Relaxed structures: Y2NiPdSi

In Y2NiPdSi, every Si atom was replaced by Ga, Ge or Sn. Each began in the structure of Y2NiPdSi, and the atoms and the lattice relaxed within its symmetry.

Y2NiPdSi (Imm2), relaxed in PBEsol (VASP):
{"group": "Imm2", "cell": {"a": 4.083, "b": 8.481, "c": 5.33}, "sites": [["Ni", "2a", 0, 0, 0.2464], ["Pd", "2a", 0, 0, 0.738], ["Si", "2b", 0, 0.5, 0.5216], ["Y", "4d", 0, 0.3024, 0.997]]}

Y2NiPdGa (Imm2), relaxed in PBEsol (VASP):
{"group": "Imm2", "cell": {"a": 4.234, "b": 8.264, "c": 5.43}, "sites": [["Ga", "2b", 0, 0.5, 0.5176], ["Ni", "2a", 0, 0, 0.2545], ["Pd", "2a", 0, 0, 0.7273], ["Y", "4d", 0, 0.2977, 0.0003]]}

Y2NiPdGe (Imm2), relaxed in PBEsol (VASP):
{"group": "Imm2", "cell": {"a": 4.203, "b": 8.32, "c": 5.383}, "sites": [["Ge", "2b", 0, 0.5, 0.5207], ["Ni", "2a", 0, 0, 0.2527], ["Pd", "2a", 0, 0, 0.7283], ["Y", "4d", 0, 0.2999, 0.9992]]}

Y2NiPdSn (Imm2), relaxed in PBEsol (VASP):
{"group": "Imm2", "cell": {"a": 4.368, "b": 8.191, "c": 5.679}, "sites": [["Ni", "2a", 0, 0, 0.2714], ["Pd", "2a", 0, 0, 0.7126], ["Sn", "2b", 0, 0.5, 0.5142], ["Y", "4d", 0, 0.2955, 0.0009]]}

Y2NiPdGa (Imm2), held on the lattice of Y2NiPdSi, relaxed in r2SCAN (VASP):
{"group": "Imm2", "cell": {"a": 4.127, "b": 8.531, "c": 5.384}, "sites": [["Ga", "2b", 0, 0.5, 0.519], ["Ni", "2a", 0, 0, 0.2545], ["Pd", "2a", 0, 0, 0.7292], ["Y", "4d", 0, 0.2997, 0.9986]]}

Y2NiPdGa (Imm2), held on the lattice of Y2NiPdSi, relaxed in PBEsol (VASP):
{"group": "Imm2", "cell": {"a": 4.084, "b": 8.478, "c": 5.33}, "sites": [["Ga", "2a", 0, 0, 0.5179], ["Ni", "2b", 0, 0.5, 0.2554], ["Pd", "2b", 0, 0.5, 0.7298], ["Y", "4d", 0, 0.2003, 0.9984]]}
